Relaxed surfaces of Ti3GaIr8 (P4/mmm)

Miller indices refer to the conventional cell with roughly a = 3.9 Å, c = 11.4 Å. A slab's termination, or an adsorbate's site, needn't be the most stable one. Unless it was free, the lattice is the bulk crystal's, which may come from another functional.

A (113) slab (5 Ga, 40 Ir and 15 Ti atoms), relaxed in r2SCAN:
60
Lattice="5.5214 0 0 2.7607 13.9522 0 0 0 23.66" pbc="T T F"
Ga 5.521 10.729 7.106
Ti 2.761 10.721 7.37
Ir 4.117 12.974 7.39
Ir 6.926 12.974 7.39
Ir 5.521 1.301 7.479
Ti 2.761 1.353 7.497
Ir 1.406 3.696 7.506
Ir 4.115 3.696 7.506
Ir 2.761 6.01 7.514
Ti 5.521 6.022 7.502
Ir 4.179 8.42 7.475
Ir 6.864 8.42 7.475
Ti 5.521 9.084 9.521
Ir 4.152 11.292 9.525
Ir 6.891 11.292 9.525
Ir 1.393 2.054 9.647
Ir 4.128 2.054 9.647
Ti 2.761 4.395 9.615
Ir 1.372 6.765 9.649
Ir 4.149 6.765 9.649
Ga 2.761 9.063 9.583
Ir 5.521 13.648 9.577
Ti 2.761 13.662 9.562
Ir 5.521 4.433 9.661
Ir 1.38 0.421 11.83
Ir 4.141 0.421 11.83
Ti 2.761 7.397 11.83
Ga 5.521 7.397 11.83
Ir 4.144 9.673 11.779
Ir 6.899 9.673 11.779
Ir 2.761 12.007 11.772
Ti 5.521 12.034 11.794
Ir 2.761 2.787 11.888
Ti 5.521 2.76 11.866
Ir 1.377 5.122 11.881
Ir 4.144 5.122 11.881
Ir 4.149 8.029 14.011
Ir 6.893 8.029 14.011
Ti 2.761 10.4 14.045
Ir 5.521 10.361 13.999
Ir 4.128 12.74 14.013
Ir 6.915 12.74 14.013
Ti 2.761 1.132 14.098
Ir 5.521 1.146 14.083
Ir 1.369 3.502 14.135
Ir 4.152 3.502 14.135
Ga 2.761 5.731 14.077
Ti 5.521 5.71 14.139
Ir 2.761 8.784 16.146
Ir 1.343 6.374 16.185
Ir 4.179 6.374 16.185
Ti 5.521 8.772 16.158
Ir 4.115 11.099 16.154
Ir 6.927 11.099 16.154
Ti 2.761 13.441 16.163
Ir 5.521 13.493 16.181
Ir 1.404 1.82 16.27
Ir 4.117 1.82 16.27
Ti 2.761 4.073 16.29
Ga 5.521 4.066 16.554

A (001) slab (2 Ga, 16 Ir and 6 Ti atoms), relaxed in r2SCAN:
24
Lattice="5.5214 0 0 0 5.5214 0 0 0 25.9281" pbc="T T F"
Ga 2.761 0 7.573
Ti 0 0 7.712
Ir 1.384 1.461 9.166
Ir 4.138 1.461 9.166
Ir 1.384 4.06 9.166
Ir 4.138 4.06 9.166
Ti 0 0 10.956
Ir 2.761 0 11.027
Ir 0 2.761 11.085
Ti 2.761 2.761 11.167
Ir 1.38 1.38 12.964
Ir 4.141 1.38 12.964
Ir 1.38 4.141 12.964
Ir 4.141 4.141 12.964
Ti 0 0 14.761
Ir 2.761 0 14.843
Ir 0 2.761 14.901
Ti 2.761 2.761 14.972
Ir 1.377 1.3 16.762
Ir 4.145 1.3 16.762
Ir 1.377 4.222 16.762
Ir 4.145 4.222 16.762
Ti 2.761 2.761 18.216
Ga 0 2.761 18.355

A (112) slab (5 Ga, 40 Ir and 15 Ti atoms), relaxed in r2SCAN with the first 24 atoms held:
60
Lattice="5.5214 0 0 0 12.5123 0 0 0 26.6974" pbc="T T F"
Ga 0 8.857 11.066
Ti 2.761 8.857 11.066
Ir 1.38 6.624 11.506
Ir 4.141 6.624 11.506
Ti 0 4.277 11.89
Ir 2.761 4.328 11.915
Ir 1.38 1.992 12.305
Ir 4.141 1.992 12.305
Ir 0 12.168 12.694
Ti 2.761 12.22 12.719
Ir 1.38 9.872 13.103
Ir 4.141 9.872 13.103
Ti 0 7.639 13.543
Ga 2.761 7.639 13.543
Ir 1.38 5.406 13.984
Ir 4.141 5.406 13.984
Ir 0 3.11 14.393
Ti 2.761 3.059 14.367
Ir 1.38 0.774 14.782
Ir 4.141 0.774 14.782
Ti 0 11.001 15.197
Ir 2.761 10.95 15.172
Ir 1.38 8.654 15.581
Ir 4.141 8.654 15.581
Ir 1.412 4.314 7.517
Ir 4.109 4.314 7.517
Ir 0 2.043 7.878
Ti 2.761 2.12 7.908
Ir 1.363 12.329 8.198
Ir 4.158 12.329 8.198
Ga 2.761 10.076 8.337
Ti 0 10.124 8.579
Ir 1.414 7.919 9.085
Ir 4.108 7.919 9.085
Ti 2.761 5.544 9.396
Ir 0 5.582 9.445
Ir 1.388 3.205 9.873
Ir 4.133 3.205 9.873
Ti 0 0.857 10.22
Ir 2.761 0.865 10.232
Ir 1.391 11.054 10.609
Ir 4.13 11.054 10.609
Ga 0 6.409 16.036
Ti 2.761 6.401 16.111
Ir 1.391 4.222 16.469
Ir 4.131 4.222 16.469
Ti 0 1.89 16.867
Ir 2.761 1.903 16.866
Ir 1.384 12.044 17.277
Ir 4.137 12.044 17.277
Ir 0 9.768 17.544
Ti 2.761 9.763 17.556
Ir 1.422 7.408 18.02
Ir 4.099 7.408 18.02
Ti 0 5.206 18.499
Ga 2.761 5.234 18.802
Ir 1.37 2.993 18.885
Ir 4.151 2.993 18.885
Ir 0 0.797 19.147
Ti 2.761 0.763 19.125

A (111) slab (4 Ga, 32 Ir and 12 Ti atoms), relaxed in r2SCAN:
48
Lattice="5.5214 0 0 2.7607 11.5625 0 0 0 24.5593" pbc="T T F"
Ir 1.405 1.394 7.492
Ir 4.117 1.394 7.492
Ir 2.761 7.181 7.575
Ti 5.521 7.174 7.56
Ga 2.761 10.847 7.989
Ti 5.521 10.988 8.198
Ir 1.378 5.111 8.359
Ir 4.143 5.111 8.359
Ir 4.148 8.895 9.024
Ir 6.895 8.895 9.024
Ti 2.761 2.914 9.212
Ir 5.521 2.905 9.217
Ti 2.761 6.595 10.024
Ir 5.521 6.693 10.029
Ir 1.368 0.71 10.056
Ir 4.153 0.71 10.056
Ti 2.761 10.228 10.91
Ga 5.521 10.229 10.915
Ir 1.38 4.454 10.974
Ir 4.142 4.454 10.974
Ir 2.761 2.253 11.825
Ti 5.521 2.31 11.812
Ir 4.147 8.169 11.825
Ir 6.896 8.169 11.825
Ir 1.374 0.098 12.734
Ir 4.147 0.098 12.734
Ir 2.761 6.014 12.734
Ti 5.521 5.957 12.747
Ir 1.38 3.812 13.585
Ir 4.142 3.812 13.585
Ga 2.761 9.601 13.644
Ti 5.521 9.602 13.649
Ir 5.521 1.574 14.53
Ti 2.761 1.671 14.536
Ir 4.153 7.557 14.504
Ir 6.89 7.557 14.504
Ti 2.761 5.353 15.347
Ir 5.521 5.361 15.343
Ir 4.134 10.934 15.535
Ir 6.909 10.934 15.535
Ir 1.378 3.156 16.2
Ir 4.143 3.156 16.2
Ti 2.761 8.841 16.361
Ga 5.521 8.983 16.571
Ir 2.761 1.086 16.984
Ti 5.521 1.092 17
Ir 4.117 6.873 17.067
Ir 6.926 6.873 17.067

A (112) slab (10 Ga, 80 Ir and 30 Ti atoms), relaxed in r2SCAN:
120
Lattice="5.5214 0 0 0 25.0245 0 0 0 27.0869" pbc="T T F"
Ir 1.411 4.305 7.541
Ir 4.111 4.305 7.541
Ir 0 2.039 7.908
Ti 2.761 2.121 7.949
Ir 0 14.489 7.934
Ti 2.761 14.527 7.958
Ir 1.375 12.292 8.183
Ir 4.147 12.292 8.183
Ir 1.365 24.839 8.224
Ir 4.157 24.839 8.224
Ga 2.761 10.044 8.271
Ga 2.761 22.583 8.301
Ti 0 10.095 8.565
Ti 0 22.626 8.594
Ir 1.408 7.888 9.042
Ir 4.114 7.888 9.042
Ir 1.42 20.395 9.065
Ir 4.102 20.395 9.065
Ti 2.761 5.529 9.408
Ir 0 5.564 9.465
Ir 0 18.028 9.537
Ti 2.761 18.036 9.515
Ir 1.385 15.755 9.802
Ir 4.137 15.755 9.802
Ir 1.385 3.203 9.909
Ir 4.136 3.203 9.909
Ti 0 0.869 10.246
Ti 0 13.386 10.202
Ir 2.761 13.374 10.213
Ir 2.761 0.867 10.267
Ir 1.392 11.045 10.597
Ir 4.13 11.045 10.597
Ir 1.393 23.574 10.623
Ir 4.129 23.574 10.623
Ga 0 8.854 11.035
Ti 2.761 8.858 10.951
Ga 0 21.386 11.049
Ti 2.761 21.392 10.971
Ir 1.38 6.612 11.506
Ir 4.142 6.612 11.506
Ir 1.386 19.137 11.495
Ir 4.135 19.137 11.495
Ir 2.761 4.321 11.943
Ti 0 16.817 11.913
Ir 2.761 16.847 11.904
Ti 0 4.316 11.968
Ir 1.38 1.995 12.348
Ir 4.141 1.995 12.348
Ir 1.38 14.511 12.287
Ir 4.141 14.511 12.287
Ir 0 12.156 12.661
Ti 2.761 12.196 12.728
Ir 0 24.675 12.706
Ti 2.761 24.722 12.758
Ir 1.383 9.854 13.087
Ir 4.138 9.854 13.087
Ir 1.381 22.378 13.112
Ir 4.14 22.378 13.112
Ti 0 7.639 13.543
Ga 2.761 7.639 13.543
Ti 0 20.151 13.543
Ga 2.761 20.151 13.543
Ir 1.383 5.425 14
Ir 4.138 5.425 14
Ir 1.381 17.925 13.975
Ir 4.14 17.925 13.975
Ti 2.761 15.581 14.329
Ir 0 3.122 14.426
Ti 2.761 3.083 14.359
Ir 0 15.627 14.381
Ir 1.38 13.284 14.739
Ir 4.141 13.284 14.739
Ir 1.38 0.768 14.8
Ir 4.141 0.768 14.8
Ti 0 10.963 15.119
Ir 2.761 10.958 15.144
Ti 0 23.486 15.174
Ir 2.761 23.456 15.183
Ir 1.38 8.666 15.581
Ir 4.142 8.666 15.581
Ir 1.386 21.166 15.592
Ir 4.135 21.166 15.592
Ga 0 18.917 16.038
Ga 0 6.424 16.052
Ti 2.761 6.421 16.136
Ti 2.761 18.911 16.116
Ir 1.392 4.233 16.49
Ir 4.13 4.233 16.49
Ir 1.393 16.729 16.464
Ir 4.129 16.729 16.464
Ti 0 14.41 16.841
Ir 2.761 14.411 16.82
Ti 0 1.892 16.885
Ir 2.761 1.905 16.874
Ir 1.385 12.075 17.178
Ir 4.136 12.075 17.178
Ir 1.385 24.548 17.285
Ir 4.137 24.548 17.285
Ir 0 22.275 17.55
Ir 0 9.715 17.622
Ti 2.761 22.267 17.572
Ti 2.761 9.749 17.679
Ir 1.408 7.391 18.045
Ir 4.114 7.391 18.045
Ir 1.42 19.908 18.022
Ir 4.102 19.908 18.022
Ti 0 5.184 18.521
Ti 0 17.677 18.493
Ga 2.761 5.234 18.816
Ga 2.761 17.72 18.786
Ir 1.375 2.986 18.904
Ir 4.147 2.986 18.904
Ir 1.365 15.464 18.863
Ir 4.157 15.464 18.863
Ti 2.761 0.752 19.129
Ti 2.761 13.157 19.138
Ir 0 0.789 19.152
Ir 0 13.239 19.179
Ir 1.411 10.974 19.546
Ir 4.111 10.974 19.546
